Relaxed crystal structures

CdZn2WN4 (Pmn21), relaxed in r2SCAN:
{"group": "Pmn2_1", "cell": {"a": 6.771, "b": 5.701, "c": 5.446}, "sites": [["W", "2a", 0, 0.8192, 0], ["Cd", "2a", 0, 0.1673, 0.4991], ["Zn", "4b", 0.2475, 0.3326, -0.0014], ["N", "2a", 0, 0.7924, 0.3412], ["N", "2a", 0, 0.1397, 0.9136], ["N", "4b", 0.2792, 0.3341, 0.3708]]}

CdZn2MoN4 (Pmn21), relaxed in r2SCAN:
{"group": "Pmn2_1", "cell": {"a": 6.751, "b": 5.693, "c": 5.436}, "sites": [["Mo", "2a", 0, 0.8189, 0], ["Cd", "2a", 0, 0.1659, 0.4996], ["Zn", "4b", 0.2472, 0.3326, -0.0013], ["N", "2a", 0, 0.792, 0.3404], ["N", "2a", 0, 0.1393, 0.9142], ["N", "4b", 0.2793, 0.3342, 0.3708]]}

Rb2CdZn2Se4 (Ibam), relaxed in r2SCAN:
{"group": "Ibam", "cell": {"a": 6, "b": 12.174, "c": 14.148}, "sites": [["Rb", "8j", 0.2343, 0.1211, 0], ["Cd", "4b", 0.5, 0, 0.25], ["Zn", "8g", 0, 0.2316, 0.25], ["Se", "16k", 0.2327, 0.3593, 0.1454]]}

CdZn2Se2Br2 (P-4m2), relaxed in r2SCAN:
{"group": "P-4m2", "cell": {"a": 4.051, "c": 11.858}, "sites": [["Cd", "1a", 0, 0, 0], ["Se", "2g", 0, 0.5, 0.1412], ["Zn", "2f", 0.5, 0.5, 0.2566], ["Br", "2g", 0, 0.5, 0.6251]]}

CdZnTeI2 (Imm2), relaxed in r2SCAN:
{"group": "Imm2", "cell": {"a": 4.388, "b": 4.378, "c": 19.567}, "sites": [["Te", "2a", 0, 0, 0], ["Zn", "2b", 0, 0.5, 0.9246], ["Cd", "2b", 0, 0.5, 0.5892], ["I", "2a", 0, 0, 0.68], ["I", "2a", 0, 0, 0.346]]}

CdZnTeBr2 (Imm2), relaxed in r2SCAN:
{"group": "Imm2", "cell": {"a": 4.256, "b": 4.294, "c": 17.776}, "sites": [["Te", "2a", 0, 0, 0], ["Zn", "2b", 0, 0.5, 0.9163], ["Cd", "2b", 0, 0.5, 0.6011], ["Br", "2a", 0, 0, 0.6883], ["Br", "2a", 0, 0, 0.3416]]}

CdZnI4 (I-4), relaxed in r2SCANh:
{"group": "I-4", "cell": {"a": 6.517, "c": 11.851}, "sites": [["Zn", "2a", 0, 0, 0], ["Cd", "2c", 0, 0.5, 0.25], ["I", "8g", 0.2444, 0.2318, 0.1212]]}

CdZn2TeI2Br2 (I-4m2), relaxed in r2SCANh:
{"group": "I-4m2", "cell": {"a": 4.239, "c": 31.193}, "sites": [["Te", "2a", 0, 0, 0], ["Zn", "4f", 0, 0.5, 0.0494], ["I", "4e", 0, 0, 0.3997], ["Br", "4e", 0, 0, 0.2003], ["Cd", "2c", 0, 0.5, 0.25]]}

CdZn2TeIBr3 (Imm2), relaxed in r2SCAN:
{"group": "Imm2", "cell": {"a": 4.229, "b": 4.16, "c": 30.308}, "sites": [["Te", "2a", 0, 0, 0], ["Zn", "2b", 0, 0.5, 0.052], ["Zn", "2b", 0, 0.5, 0.4497], ["I", "2a", 0, 0, 0.6044], ["Br", "2a", 0, 0, 0.4044], ["Br", "2a", 0, 0, 0.2071], ["Br", "2a", 0, 0, 0.8114], ["Cd", "2b", 0, 0.5, 0.26]]}

CdZn2TeBr4 (I-4m2), relaxed in r2SCAN:
{"group": "I-4m2", "cell": {"a": 4.142, "c": 29.686}, "sites": [["Te", "2a", 0, 0, 0], ["Zn", "4f", 0, 0.5, 0.0527], ["Br", "4e", 0, 0, 0.401], ["Br", "4e", 0, 0, 0.1959], ["Cd", "2c", 0, 0.5, 0.25]]}

CdZn2TeIBr3 (C2221), relaxed in r2SCAN:
{"group": "C222_1", "cell": {"a": 5.913, "b": 30.834, "c": 5.913}, "sites": [["Te", "4b", 0, 0.25, 0.25], ["Zn", "8c", 0.2446, 0.3005, 0.5054], ["I", "4b", 0, 0.8519, 0.25], ["Br", "4b", 0, 0.6543, 0.25], ["Br", "4b", 0, 0.0516, 0.25], ["Br", "4b", 0, 0.4485, 0.25], ["Cd", "4a", 0.2497, 0, 0]]}

CdZn2TeIBr3 (P3m1), relaxed in r2SCAN:
{"group": "P3m1", "cell": {"a": 4.166, "c": 16.689}, "sites": [["Cd", "1a", 0, 0, 0], ["Br", "1b", "1/3", "2/3", 0.0857], ["Br", "1c", "2/3", "1/3", 0.907], ["I", "1c", "2/3", "1/3", 0.2868], ["Zn", "1c", "2/3", "1/3", 0.4342], ["Te", "1a", 0, 0, 0.4986], ["Zn", "1a", 0, 0, 0.6491], ["Br", "1b", "1/3", "2/3", 0.7126]]}
